Relaxed structures: amorphous SiO2/HfO2 with an oxide layer of 75% Tb and 25% W

Each slab has the added oxide between SiO2 below and HfO2 above. Learned potentials melted, quenched and relaxed it. DFT then relaxed only its middle, for up to 12 steps.

A slab (Hf24O111Si24Tb6W2), relaxed in r2SCAN:
167
Lattice="10.5 0 0 0 10.5 0 0 0 30" pbc="T T F"
O 8.393 4.509 5.395
O 8.244 7.063 5.385
O 7.973 9.884 5.469
O 0.347 5.81 5.606
O 7.394 2.097 5.737
O 5.726 4.216 5.87
O 3.001 4.612 5.899
Si 9.213 5.822 5.921
O 9.852 1.128 6.073
Si 8.248 0.815 6.245
Si 7.237 3.66 6.173
Si 8.273 8.459 6.226
O 0.649 3.451 6.316
Si 1.443 4.853 6.409
O 4.195 2.248 6.506
Si 4.308 3.884 6.593
O 9.821 8.393 6.663
Si 0.405 1.994 6.953
O 1.873 1.411 7.204
O 9.158 5.789 7.548
O 1.326 9.439 7.473
Si 3.43 1.327 7.594
O 7.431 8.527 7.642
O 3.8 10.243 7.698
O 7.784 0.582 7.799
O 7.485 3.846 7.786
O 1.698 5.361 7.94
Si 0.031 8.687 8.066
O 4.382 4.26 8.197
O 10.147 2.132 8.349
O 3.086 7.684 8.26
Si 2.68 9.255 8.321
Si 8.338 4.94 8.644
Si 7.905 9.722 8.68
Si 1.965 6.646 8.879
O 0.535 7.417 8.936
O 9.495 9.501 9.01
O 3.798 1.893 9.066
O 7.154 5.748 9.453
Si 4.139 3.417 9.579
O 9.318 4.477 9.82
Si 10.139 1.572 9.921
O 2.504 9.722 9.854
O 7.308 9.867 10.167
O 8.564 1.574 10.269
O 2.39 6.338 10.349
O 5.472 3.847 10.46
O 0.3 0.239 10.647
O 2.899 3.829 10.555
Si 6.138 5.362 10.643
O 4.988 6.505 10.719
O 4.95 9.133 10.696
O 0.374 2.698 10.804
Si 3.522 9.844 11.096
Si 9.951 3.965 11.24
Si 7.77 0.53 11.252
Si 2.173 5.076 11.296
Si 4.721 7.818 11.624
O 0.624 4.998 11.686
O 3.605 0.697 11.876
O 6.63 1.268 12.046
O 6.827 5.3 12.113
O 3.187 8.437 12.065
Si 10.466 10.089 12.116
O 8.9 0.007 12.347
O 8.937 3.619 12.393
O 10.332 8.435 12.467
O 2.93 5.588 12.619
Tb 6.948 3.145 13.026
O 5.434 7.664 13.046
O 1.217 10.408 13.095
Tb 2.768 1.35 13.732
O 4.965 4.688 13.887
Hf 6.519 6.276 13.926
Tb 2.002 7.957 13.947
Si 9.69 7.954 13.926
O 8.215 7.334 14.045
Si 3.373 4.946 14.053
O 2.493 3.577 14.263
O 0.18 6.709 14.334
O 7.437 4.529 14.9
O 5.749 2.515 14.967
O 2.985 6.226 14.97
O 10.155 9.099 14.984
O 4.043 0.328 15.319
O 1.443 1.317 15.536
O 10.152 3.544 15.623
Tb 9.436 5.543 15.773
O 5.839 6.079 15.84
W 5.727 3.956 15.996
O 2.395 8.838 15.983
Hf 1.409 3.255 16.115
O 3.938 4.147 16.381
Hf 0.605 10.132 16.439
O 5.132 8.562 16.519
W 3.966 9.908 16.825
O 8.443 7.088 17.034
O 1.102 5.26 17.127
O 9.753 0.846 17.171
Tb 3.181 6.421 17.173
O 6.344 3.271 17.509
Hf 6.554 7.177 17.536
O 2.33 0.2 17.78
O 4.967 0.412 18.029
O 1.288 2.726 18.114
O 5.077 5.904 18.151
O 0.238 8.911 18.155
O 3.517 8.478 18.473
Hf 9.764 1.746 18.833
O 6.645 8.71 18.834
O 9.428 3.75 18.945
Hf 0.881 4.761 19.117
O 2.787 5.384 19.227
O 7.469 6.197 19.175
O 7.924 1.422 19.265
Hf 6.009 1.759 19.386
O 4.142 2.867 19.443
Tb 8.888 8.01 19.445
Hf 1.793 9.214 19.384
Hf 2.502 1.817 19.565
O 10.071 6.131 19.787
Hf 4.646 5.138 19.904
O 0.574 0.581 20.008
Hf 4.953 8.987 19.983
Hf 8.285 4.835 20.198
O 6.37 3.733 20.284
O 3.13 10.492 20.278
O 1.359 3.266 20.547
O 5.268 7.05 20.495
O 5.886 0.165 20.644
O 1.924 7.682 20.554
O 7.874 7.827 21.486
O 10.158 8.909 21.536
O 9.535 4.685 21.832
O 4.504 5.262 21.997
Hf 0.429 0.292 22.071
O 7.135 1.88 22.106
O 9.842 1.984 22.134
O 7.032 5.327 22.115
O 4.571 8.732 22.121
O 4.521 1.882 22.156
O 1.75 5.354 22.339
Hf 1.08 7.351 22.322
Hf 6.011 3.608 22.492
Hf 6.117 7.142 22.522
Hf 0.679 3.553 22.599
O 1.822 1.696 22.664
Hf 5.918 0.321 22.835
O 1.843 9.299 22.869
Hf 8.693 8.563 23.194
O 6.717 9.09 23.324
Hf 8.604 5.255 23.517
O 9.996 6.988 23.53
Hf 3.298 5.357 23.642
O 9.432 10.463 23.633
Hf 8.472 1.942 23.67
Hf 3.397 2.078 23.803
Hf 3.538 8.704 23.779
O 4.644 3.679 24.032
O 7.365 3.694 24
O 7.566 6.929 24.02
O 4.723 6.97 24.041
O 2.268 7.113 24.083
O 4.099 0.159 24.227
O 9.84 3.611 24.152
O 2.167 3.687 24.204
O 6.855 0.999 24.41

A slab (Hf24O111Si24Tb6W2), relaxed in r2SCAN:
167
Lattice="10.5 0 0 0 10.5 0 0 0 29" pbc="T T F"
O 4.413 2.258 5.077
O 3.94 5.146 5.127
O 2.058 3.404 5.266
O 4.41 7.723 5.381
O 2.868 0.084 5.538
O 1.858 6.798 5.537
O 5.436 10.142 5.469
Si 3.628 3.621 5.611
O 9.622 7.086 5.585
O 7.02 7.79 5.743
Si 4.308 0.776 5.826
O 0.536 1.276 5.775
Si 3.434 6.524 5.863
Si 5.616 8.594 6.032
O 0.703 9.109 5.956
O 10.113 3.799 6.107
Si 0.883 2.815 6.195
O 7.891 5.193 6.216
Si 0.564 7.515 6.213
Si 8.194 6.815 6.337
Si 1.424 10.497 6.274
O 8.135 2.381 6.928
Si 8.693 3.921 6.88
O 3.928 3.719 7.2
O 4.317 1.161 7.418
O 3.536 6.479 7.473
O 5.439 8.671 7.649
O 1.507 2.741 7.711
O 0.491 7.145 7.81
O 1.609 0.13 7.896
O 6.822 0.281 7.946
O 8.406 7.182 7.917
Si 7.302 1.797 8.212
Si 4.563 2.6 8.155
O 6.127 2.892 8.252
O 8.848 4.271 8.441
Si 1.221 1.483 8.699
Si 6.03 9.64 8.8
Si 9.74 7.282 8.856
Si 4.03 6.402 8.973
O 10.207 1.465 9.155
O 5.468 5.979 9.435
O 4.758 10.386 9.604
O 7.844 1.821 9.734
O 4.137 2.468 9.693
O 9.807 8.627 9.695
O 6.84 8.833 9.881
O 2.13 1.168 10.009
Si 8.955 4.677 9.987
O 9.775 6.062 9.966
O 2.994 6.725 10.099
Si 3.74 0.984 10.304
Si 9.298 1.909 10.426
O 7.472 4.75 10.588
O 9.669 3.459 10.795
Si 6.2 5.632 10.983
O 2.064 8.949 11.009
O 4.654 8.295 11.298
Si 3.113 7.852 11.369
Si 6.25 8.468 11.356
Tb 0.058 9.393 11.52
O 6.84 6.995 11.617
O 9.485 0.929 11.663
O 3.888 0.798 11.907
O 5.128 4.982 11.911
O 6.719 9.657 12.309
O 2.614 3.105 12.479
O 1.369 0.455 12.831
O 2.868 7.175 12.813
W 2.802 1.549 13.285
O 9.004 9.117 13.38
Tb 4.085 4.497 13.748
O 0.445 7.603 13.779
Si 7.412 9.612 13.776
Tb 9.979 1.115 13.927
O 4.327 2.311 14.222
Si 1.96 7.111 14.189
O 7.796 0.578 14.365
O 1.154 2.566 14.373
O 2.248 5.595 14.65
Si 9.846 8.468 14.721
O 6.558 8.643 14.694
O 2.85 0.578 15.041
O 0.16 9.819 15.223
O 2.408 8.029 15.467
O 4.995 5.161 15.583
O 8.862 7.813 15.72
O 9.545 2.24 15.781
Hf 4.495 1.508 16.239
W 1.026 2.848 16.211
O 5.911 0.141 16.333
O 6.314 2.711 16.268
O 2.81 3.16 16.333
Hf 7.697 1.306 16.39
Hf 1.903 9.79 16.481
Tb 3.298 5.99 16.671
Hf 6.701 8.487 16.729
O 1.106 1.32 17.169
O 0.553 4.282 17.168
O 4.737 7.501 17.344
O 8.072 9.929 17.28
Tb 6.402 4.706 17.38
O 3.591 10.388 17.361
O 7.324 6.804 17.58
O 1.486 6.625 18.053
O 8.158 1.726 18.304
O 4.652 1.929 18.265
O 1.169 9.475 18.307
O 4.498 5.082 18.515
O 8.383 4.774 18.652
O 6.123 8.931 18.9
Hf 1.055 4.876 19.208
Hf 4.585 10.362 19.154
Hf 8.102 10.213 19.293
Tb 1.138 1.505 19.446
O 2.442 3.481 19.396
Hf 8.273 6.709 19.359
Hf 4.696 7.083 19.366
O 9.136 8.51 19.357
Hf 1.399 7.923 19.545
O 6.363 3.575 19.643
O 3.381 8.692 19.597
Hf 8.317 3.068 19.721
Hf 4.438 3.185 19.732
O 10.324 3.364 19.681
O 6.388 0.643 20.106
O 9.7 0.72 20.121
O 3.142 0.916 20.143
O 2.762 6.23 20.123
O 10.226 6.213 20.081
O 6.429 6.346 20.126
O 1.18 2.205 21.713
O 4.681 2.202 21.71
O 8.182 2.202 21.711
O 1.18 7.455 21.72
O 4.68 7.453 21.715
O 8.185 7.452 21.718
O 1.183 4.929 21.913
O 4.681 4.928 21.911
O 8.184 4.927 21.91
O 1.183 10.178 21.91
O 4.683 10.177 21.907
O 8.187 10.176 21.91
Hf 2.933 0.792 22.195
Hf 6.435 0.79 22.195
Hf 9.934 0.792 22.197
Hf 2.932 6.043 22.203
Hf 6.434 6.041 22.201
Hf 9.933 6.043 22.204
Hf 1.182 3.455 23.299
Hf 4.682 3.453 23.296
Hf 8.183 3.453 23.297
Hf 1.183 8.708 23.303
Hf 4.683 8.706 23.299
Hf 8.185 8.705 23.301
O 2.935 2.161 23.666
O 6.433 2.161 23.664
O 9.93 2.16 23.669
O 2.931 4.601 23.726
O 6.433 4.601 23.724
O 9.933 4.601 23.726
O 2.938 7.412 23.675
O 6.43 7.413 23.67
O 9.931 7.41 23.679
O 2.932 9.854 23.723
O 6.435 9.854 23.722
O 9.935 9.852 23.726

A slab (Hf24O111Si24Tb6W2), relaxed in r2SCAN:
167
Lattice="10.5 0 0 0 10.5 0 0 0 30" pbc="T T F"
O 0.461 9.756 5.341
O 0.655 1.933 5.446
O 9.621 7.134 5.536
O 3.019 0.403 5.774
O 9.746 4.379 5.84
Si 1.363 0.512 5.95
Si 9.87 8.713 6.034
O 8.379 9.39 6.024
Si 10.28 2.947 6.431
Si 9.252 5.818 6.484
O 5.738 10.232 6.453
Si 4.124 10.233 6.831
O 7.651 5.815 6.889
O 3.642 8.702 6.892
O 8.962 2.128 6.969
O 4.944 6.432 6.967
Si 7.14 9.61 7.081
O 2.16 6.698 7.43
O 0.056 8.493 7.487
O 1.25 0.537 7.566
Si 3.674 7.267 7.602
O 0.745 3.134 7.746
Si 6.43 6.566 7.682
O 6.796 8.162 7.745
O 10.139 5.967 7.84
Si 0.728 7.141 8.083
O 7.773 0.113 8.195
O 4.055 0.388 8.324
Si 8.644 1.46 8.421
Si 0.999 1.764 8.603
O 6.143 5.999 9.203
O 3.961 7.389 9.197
O 10.041 1.381 9.272
O 7.56 2.292 9.352
O 2.289 1.877 9.565
O 0.973 7.558 9.599
Si 3.656 0.942 9.79
Si 4.891 6.396 10.117
O 4.962 1.87 10.279
Si 6.557 2.03 10.611
O 4.235 5.015 10.652
O 3.273 10.232 10.747
Tb 2.124 8.363 11.114
O 6.999 0.651 11.376
O 5.241 7.383 11.358
O 6.856 3.342 11.595
O 2.294 6.301 11.761
O 2.415 3.479 11.917
Si 3.12 4.968 11.854
O 7.214 5.982 12.334
Si 6.304 7.32 12.585
O 7.14 8.705 12.621
Si 7.384 4.402 12.679
Si 7.206 10.354 12.774
O 0.674 1.575 12.861
O 0.595 8.28 13.018
O 8.977 4.186 13.082
O 8.759 0.251 13.2
Si 1.83 2.703 13.2
O 3.878 5.025 13.317
O 2.71 9.724 13.438
O 6.126 0.302 13.865
Si 10.053 0.899 13.853
O 5.403 7.101 13.939
O 6.569 4.135 14.05
O 1.01 3.88 14.059
O 2.915 2.186 14.292
Si 9.908 3.822 14.331
Si 4.039 6.272 14.328
W 1.478 8.854 14.418
O 2.833 7.369 14.491
Tb 4.171 0.354 14.733
O 9.602 2.227 14.787
O 0.285 10.326 14.828
Si 6.417 4.061 15.628
O 9.701 4.598 15.733
O 3.908 5.582 15.802
O 0.713 7.754 15.942
O 5.16 3.093 16.026
O 2.569 9.605 16.056
Tb 2.802 3.608 16.205
O 7.645 3.225 16.327
O 6.438 5.541 16.27
O 8.327 7.502 16.269
O 5.127 0.42 16.724
O 5.294 7.917 16.723
O 1.027 2.174 16.764
Hf 10.086 6.344 16.811
Tb 2.885 7.343 16.871
Hf 9.635 2.513 17.041
O 1.44 5.29 17.032
O 8.35 0.898 17.119
Hf 6.457 1.758 17.187
W 6.816 7.123 17.195
Tb 1.387 10.454 17.839
O 8.398 5.679 18.033
O 7.149 8.563 18.503
O 5.999 3.21 18.616
O 3.159 3.73 18.606
O 2.875 8.77 18.625
O 3.042 1.036 18.743
O 0.218 6.684 18.711
O 10.049 1.357 18.766
O 6.172 6.275 18.826
O 10.182 9.241 18.779
Tb 4.673 10.076 18.763
O 10.03 4.026 18.904
O 3.256 6.223 18.932
O 6.635 0.765 19.002
Hf 1.517 5.039 19.134
Hf 8.516 10.256 19.124
Hf 4.8 4.789 19.325
Si 8.671 4.915 19.444
O 8.044 3.618 20.217
Hf 3.061 2.188 20.362
Hf 6.45 2.223 20.431
Hf 6.637 7.575 20.409
Hf 3.072 7.683 20.431
Hf 10.3 7.848 20.383
O 4.97 8.619 20.42
Hf 10.268 2.335 20.488
O 1.438 3.526 20.506
O 8.59 6.085 20.619
O 8.386 8.764 20.646
O 4.801 0.924 20.815
O 8.452 1.029 20.823
O 4.765 3.459 20.796
O 1.439 6.192 20.847
O 1.449 8.748 20.837
O 1.312 1.07 20.881
O 4.965 6.111 20.929
O 3.142 2.07 22.52
O 6.643 2.071 22.521
O 10.145 2.068 22.523
O 3.145 7.32 22.518
O 6.647 7.321 22.517
O 10.147 7.321 22.517
O 3.145 4.793 22.716
O 6.642 4.793 22.715
O 10.141 4.793 22.717
O 3.144 10.043 22.713
O 6.646 10.045 22.715
O 10.144 10.042 22.717
Hf 1.393 0.657 23.005
Hf 4.895 0.657 23.003
Hf 8.396 0.658 23.006
Hf 1.393 5.907 23.001
Hf 4.894 5.908 23.002
Hf 8.392 5.907 23.003
Hf 3.143 3.32 24.105
Hf 6.641 3.321 24.105
Hf 10.143 3.321 24.107
Hf 3.144 8.571 24.103
Hf 6.645 8.572 24.103
Hf 10.144 8.568 24.104
O 1.394 2.025 24.478
O 4.893 2.024 24.475
O 8.395 2.026 24.478
O 1.393 4.466 24.528
O 4.893 4.467 24.53
O 8.39 4.466 24.531
O 1.393 7.275 24.472
O 4.896 7.277 24.473
O 8.394 7.276 24.474
O 1.395 9.716 24.53
O 4.893 9.717 24.527
O 8.393 9.717 24.532

A slab (Hf24O111Si24Tb6W2), relaxed in r2SCAN:
167
Lattice="10.5 0 0 0 10.5 0 0 0 30" pbc="T T F"
O 3.448 8.718 5.322
O 0.634 7.739 5.477
O 6.03 9.548 5.452
O 8.596 8.468 5.811
O 4.009 0.845 5.918
Si 2.166 7.961 6.048
Si 4.506 9.771 6.033
O 7.993 0.663 6.083
O 9.42 3.087 6.202
Si 7.485 9.611 6.225
O 9.349 5.873 6.294
O 2.666 6.396 6.274
O 3.148 3.468 6.386
Si 9.773 7.464 6.366
O 10.472 0.589 6.468
Si 9.185 1.55 6.762
Si 3.411 1.947 6.981
Si 9.834 4.478 7.007
Si 2.521 4.906 6.982
O 0.948 4.583 7.156
O 1.863 9.152 7.162
Si 1.078 0.036 7.524
O 2.069 1.305 7.639
O 4.611 9.432 7.631
O 7.209 9.273 7.788
O 10.144 7.732 7.943
O 4.399 2.02 8.278
O 3.348 5.159 8.339
O 8.902 1.745 8.362
O 9.188 4.302 8.496
Si 5.838 8.989 8.586
O 0.243 10.16 8.864
O 5.655 7.423 8.974
Si 9.923 8.798 9.269
Si 9.135 2.985 9.396
O 5.94 10.416 9.427
Si 4.887 1.165 9.64
Si 3.094 5.266 9.921
O 8.538 9.384 10.005
O 2.142 6.563 10.084
O 0.016 2.782 10.223
O 7.951 3.367 10.403
Si 5.36 6.945 10.538
O 0.001 7.938 10.512
O 5.623 2.255 10.588
O 2.331 4.007 10.633
O 4.529 5.552 10.579
O 3.925 0.323 10.69
O 4.36 8.162 10.999
O 0.089 5.296 11.105
Si 0.883 6.721 11.062
Si 0.797 3.825 11.187
Si 7.013 2.504 11.366
O 6.673 6.778 11.399
Si 7.857 10.005 11.372
O 7.87 1.121 11.546
Si 4.656 9.627 11.624
O 6.324 9.575 11.787
O 1.385 7.027 12.565
O 8.695 9.374 12.616
O 0.744 3.28 12.697
O 6.792 3.298 12.749
O 4.069 9.736 13.079
Tb 7.676 7.378 13.167
O 4.665 4.258 14.011
Si 0.683 7.207 14.011
Si 6.35 4.095 14.097
O 9.652 6.699 14.05
O 0.685 1.106 14.233
Si 0.557 2.731 14.22
O 7.056 5.53 14.335
Tb 2.529 10.318 14.344
O 0.8 8.782 14.394
Tb 9.453 10.01 14.58
O 1.976 3.371 14.932
O 9.723 3.137 14.977
O 3.971 1.579 15.09
O 1.533 6.261 15.081
O 7.859 8.372 15.235
W 3.771 3.291 15.315
O 6.471 3.175 15.407
Tb 8.462 6.281 16.137
O 2.977 9.529 16.186
O 8.524 0.453 16.288
Tb 8.24 2.599 16.535
O 4.176 3.876 16.918
W 1.365 6.2 16.943
O 10.398 7.326 16.921
O 5.135 8.087 17.212
Tb 7.219 9.321 17.16
Si 4.154 9.406 17.203
O 5.207 0.173 17.26
O 1.425 4.467 17.42
O 9.114 4.548 17.356
O 2.651 7.182 17.486
O 8.147 7.346 18.019
O 8.933 2.266 18.773
O 3.611 9.439 18.787
O 6.241 2.413 18.927
Hf 10.285 3.993 18.906
O 8.775 9.671 18.875
O 0.923 2.249 18.979
O 3.699 2.332 19.016
O 6.11 5.772 18.967
O 0.581 6.068 19.013
Hf 9.927 7.853 19.017
O 0.776 9.453 18.984
O 3.642 5.754 19.119
Hf 4.848 7.453 19.221
Hf 4.919 0.709 19.31
Hf 4.765 4.076 19.293
O 6.141 9.358 19.25
Hf 10.123 0.672 19.406
O 8.664 4.343 20.241
Hf 7.556 2.487 20.44
Hf 2.298 2.351 20.511
Hf 2.153 5.893 20.517
Hf 7.408 5.932 20.492
Hf 2.212 9.346 20.474
O 8.645 7.612 20.594
O 3.363 7.671 20.637
Hf 7.554 9.449 20.588
O 3.401 0.546 20.729
O 8.689 0.736 20.84
O 0.867 4.146 20.829
O 3.392 4.075 20.82
O 6.146 4.113 20.949
O 0.85 7.685 20.937
O 0.879 0.628 20.996
O 6.173 0.74 20.953
O 6.074 7.537 20.955
O 2.006 2.403 22.618
O 7.256 2.392 22.619
O 2.009 5.891 22.613
O 7.258 5.895 22.616
O 2.008 9.394 22.617
O 7.259 9.389 22.618
O 4.731 2.392 22.812
O 9.979 2.397 22.809
O 4.733 5.892 22.809
O 9.982 5.895 22.806
O 4.732 9.391 22.809
O 9.984 9.397 22.811
Hf 0.597 0.648 23.102
Hf 5.847 0.641 23.102
Hf 0.599 4.146 23.099
Hf 5.848 4.143 23.101
Hf 0.6 7.643 23.097
Hf 5.851 7.641 23.102
Hf 3.263 2.394 24.2
Hf 8.513 2.394 24.202
Hf 3.264 5.891 24.197
Hf 8.516 5.892 24.199
Hf 3.264 9.391 24.199
Hf 8.514 9.392 24.201
O 1.97 0.649 24.571
O 4.41 0.64 24.624
O 7.219 0.643 24.572
O 9.661 0.645 24.627
O 1.971 4.149 24.575
O 4.413 4.142 24.625
O 7.222 4.146 24.572
O 9.663 4.144 24.625
O 1.972 7.643 24.569
O 4.412 7.641 24.625
O 7.223 7.644 24.575
O 9.664 7.642 24.622

A slab (Hf24O111Si24Tb6W2), relaxed in r2SCAN:
167
Lattice="10.5 0 0 0 10.5 0 0 0 30" pbc="T T F"
O 6.463 9.793 5.432
O 0.962 0.732 5.486
O 8.982 10.395 5.493
O 3.79 0.089 5.714
O 9.45 2.54 5.734
O 8.366 7.775 5.67
O 7.145 3.904 5.813
O 9.337 5.275 6.043
Si 7.912 9.303 6.011
Si 9.97 1.032 6.093
O 4.889 5.607 6.116
O 4.597 8.189 6.161
Si 5.062 9.721 6.27
Si 2.286 0.317 6.35
O 4.737 3.018 6.356
Si 8.681 3.822 6.381
Si 5.747 4.28 6.548
Si 9.066 6.73 6.725
Si 4.341 6.861 7.021
O 0.046 7.358 7.055
O 1.889 9.407 7.062
O 2.49 1.681 7.223
O 2.732 6.909 7.367
Si 3.699 2.698 7.546
Si 1.471 7.931 7.619
O 7.829 9.237 7.645
O 9.979 0.842 7.709
O 5.452 10.163 7.809
O 8.748 3.639 8.001
O 8.011 6.479 7.985
O 3.157 4.156 8.086
O 6.177 4.528 8.099
O 5.326 6.929 8.331
O 0.675 4.201 8.725
Si 6.609 5.971 8.705
Si 6.807 9.943 8.7
O 4.516 2.015 8.765
O 7.68 0.751 9.166
Si 9.313 0.817 9.184
O 1.29 8.29 9.166
Si 9.751 3.738 9.289
Si 2.145 4.373 9.354
O 9.685 2.229 9.941
O 6.45 9.096 10.022
O 9.853 10.009 10.008
O 1.796 5.724 10.217
Si 3.988 2.202 10.312
O 6.827 5.859 10.271
O 2.708 3.25 10.384
Si 0.476 8.874 10.413
O 9.676 4.9 10.456
O 3.433 0.815 10.937
Si 0.346 5.927 11.014
O 10.358 7.487 11.045
O 5.233 2.808 11.125
O 1.482 9.593 11.427
Si 6.004 8.98 11.595
O 4.414 8.631 11.752
Si 6.797 6.019 11.879
Si 2.313 0.352 12.039
O 6.648 7.603 12.211
O 6.402 10.322 12.394
O 5.626 5 12.462
O 0.744 5.508 12.55
O 1.427 1.537 12.566
O 8.188 5.616 12.574
Si 5.391 3.364 12.662
Tb 8.274 0.969 13.108
Si 3.73 8.595 13.231
O 6.8 2.75 13.268
O 2.68 7.362 13.258
O 3.099 10.144 13.335
O 9.44 2.825 13.446
O 9.663 9.692 13.42
O 4.257 2.665 13.563
Tb 1.042 3.199 13.841
Si 1.6 6.268 13.777
Hf 8.141 4.299 14.022
Tb 5.129 0.762 14.457
O 0.46 7.233 14.49
O 4.749 8.638 14.472
O 2.062 5.047 14.64
W 9.754 8.563 14.783
O 7.328 0.312 14.922
O 6.644 5.071 15.147
O 8.186 7.836 15.099
O 9.182 4.782 15.632
O 0.576 2.19 15.761
Tb 6.143 7.396 15.765
O 10.287 9.424 16.202
O 5.376 1.398 16.562
O 7.766 2.53 16.552
Hf 7.27 0.653 16.913
Hf 7.622 4.44 16.906
O 3.063 2.288 16.99
O 6.178 9.206 17.123
W 1.358 2.252 17.348
O 6.367 6.088 17.492
O 8.745 0.178 18.295
O 1.131 0.752 18.306
O 1.121 3.778 18.261
Hf 4.785 2.209 18.427
O 1.477 7.534 18.429
O 8.886 4.44 18.462
O 9.117 7.481 18.547
O 3.835 4.097 18.633
Tb 0.026 9.231 18.595
O 3.792 0.367 18.651
Tb 0.112 5.808 18.671
O 4.298 7.487 18.741
O 6.359 3.684 18.831
Hf 5.164 9.365 18.901
O 6.325 0.868 18.982
Hf 5.189 5.58 19.04
Hf 7.972 0.367 20.126
Hf 2.639 7.531 20.094
O 6.759 9.031 20.055
Hf 7.964 4.112 20.16
Hf 8.072 7.474 20.211
Hf 2.532 0.536 20.265
Hf 2.559 3.944 20.263
O 1.556 5.699 20.291
O 6.757 5.884 20.259
O 1.51 9.316 20.284
O 1.536 2.261 20.445
O 4.11 2.246 20.518
O 8.688 2.238 20.535
O 9.257 9.276 20.623
O 4.018 5.73 20.709
O 9.294 5.729 20.663
O 4.019 9.257 20.676
O 2.854 0.499 22.314
O 8.107 0.505 22.3
O 2.854 3.989 22.321
O 8.107 4.001 22.3
O 2.857 7.487 22.314
O 8.109 7.499 22.297
O 0.132 0.501 22.51
O 5.377 0.501 22.498
O 0.132 3.999 22.513
O 5.379 3.999 22.503
O 0.135 7.502 22.505
O 5.38 7.497 22.494
Hf 4.259 2.249 22.8
Hf 9.516 2.251 22.792
Hf 4.262 5.747 22.799
Hf 9.518 5.751 22.788
Hf 4.264 9.247 22.791
Hf 9.519 9.251 22.789
Hf 1.599 0.497 23.901
Hf 6.848 0.502 23.883
Hf 1.597 3.996 23.905
Hf 6.851 4.002 23.885
Hf 1.599 7.496 23.899
Hf 6.85 7.5 23.88
O 8.138 9.252 24.25
O 0.447 2.248 24.329
O 2.89 2.241 24.278
O 5.699 2.251 24.319
O 8.138 2.255 24.257
O 2.889 5.746 24.273
O 0.447 5.751 24.325
O 5.699 5.754 24.319
O 8.139 5.755 24.252
O 0.448 9.249 24.326
O 2.891 9.242 24.262
O 5.699 9.251 24.313
